Relaxed surfaces of NiPt (P4/mmm)

Miller indices refer to the conventional cell with roughly a = 2.7 Å, c = 3.6 Å. A slab's termination, or an adsorbate's site, needn't be the most stable one. Unless it was free, the lattice is the bulk crystal's, which may come from another functional.

A (101) slab with H added as an adsorbate (HNi16Pt16, net moment 21.8 μB), relaxed in r2SCAN with the first 16 atoms held:
33
Lattice="5.4199 4.4839 0 -5.4199 4.4839 0 0 0 20.697" pbc="T T F"
Ni -2.71 2.793 5.896
Ni 0 2.793 5.896
Ni 2.71 2.793 5.896
Pt -4.065 5.072 5.875
Pt -1.355 5.072 5.875
Pt 1.355 5.072 5.875
Pt 4.065 5.072 5.875
Ni 0 7.277 5.896
Ni 0 1.21 7.983
Ni -2.71 5.694 7.983
Ni 0 5.694 7.983
Ni 2.71 5.694 7.983
Pt -4.065 3.457 8.06
Pt -1.355 3.457 8.06
Pt 1.355 3.457 8.06
Pt 4.065 3.457 8.06
Pt -1.36 1.81 10.141
Pt 1.355 1.803 10.147
Pt -1.35 6.294 10.141
Pt 1.355 6.304 10.148
Ni -2.712 4.062 10.209
Ni 0.002 4.055 10.207
Ni 2.708 4.055 10.207
Ni 0.002 8.545 10.209
Ni -2.694 2.432 12.328
Ni -0.004 2.457 12.296
Ni 2.714 2.457 12.296
Pt 1.355 4.649 12.31
Pt -1.34 4.658 12.313
Pt 4.05 4.658 12.313
Ni -0.016 6.916 12.328
Pt -4.065 4.687 12.351
H 1.355 7.667 13.217

A (101) slab with H added as an adsorbate (HNi16Pt16, net moment 21.9 μB), relaxed in r2SCAN with the first 16 atoms held:
33
Lattice="5.4199 4.4839 0 -5.4199 4.4839 0 0 0 20.697" pbc="T T F"
Ni -2.71 2.793 5.896
Ni 0 2.793 5.896
Ni 2.71 2.793 5.896
Pt -4.065 5.072 5.875
Pt -1.355 5.072 5.875
Pt 1.355 5.072 5.875
Pt 4.065 5.072 5.875
Ni 0 7.277 5.896
Ni 0 1.21 7.983
Ni -2.71 5.694 7.983
Ni 0 5.694 7.983
Ni 2.71 5.694 7.983
Pt -4.065 3.457 8.06
Pt -1.355 3.457 8.06
Pt 1.355 3.457 8.06
Pt 4.065 3.457 8.06
Pt -1.353 1.817 10.139
Pt 1.353 1.817 10.139
Pt -1.357 6.284 10.139
Pt 1.357 6.284 10.139
Ni -2.715 4.061 10.211
Ni 0 4.062 10.218
Ni 2.715 4.061 10.211
Ni 0 8.535 10.209
Ni 0 2.437 12.322
Ni -2.726 2.458 12.295
Ni 2.726 2.458 12.295
Pt -4.067 4.677 12.309
Pt 4.067 4.677 12.309
Ni 0 6.967 12.294
Pt -1.378 4.667 12.368
Pt 1.378 4.667 12.368
H 0 4.012 13.319

A (101) slab with O added as an adsorbate (Ni16OPt16, net moment 22.1 μB), relaxed in r2SCAN with the first 16 atoms held:
33
Lattice="5.4199 4.4839 0 -5.4199 4.4839 0 0 0 20.697" pbc="T T F"
Ni -2.71 2.793 5.896
Ni 0 2.793 5.896
Ni 2.71 2.793 5.896
Pt -4.065 5.072 5.875
Pt -1.355 5.072 5.875
Pt 1.355 5.072 5.875
Pt 4.065 5.072 5.875
Ni 0 7.277 5.896
Ni 0 1.21 7.983
Ni -2.71 5.694 7.983
Ni 0 5.694 7.983
Ni 2.71 5.694 7.983
Pt -4.065 3.457 8.06
Pt -1.355 3.457 8.06
Pt 1.355 3.457 8.06
Pt 4.065 3.457 8.06
Pt 1.355 1.771 10.148
Pt 1.355 6.283 10.141
Pt -1.369 1.823 10.161
Ni 0.006 4.042 10.199
Ni 2.704 4.043 10.199
Ni -2.71 4.052 10.209
Pt -1.341 6.307 10.161
Ni 0 8.535 10.209
Ni -0.011 2.42 12.304
Ni 2.721 2.421 12.304
Pt 1.355 4.565 12.297
Pt -4.064 4.705 12.346
Pt -1.318 4.651 12.309
Pt 4.029 4.651 12.309
Ni -2.676 2.393 12.399
Ni -0.033 6.875 12.398
O 1.355 7.483 13.457
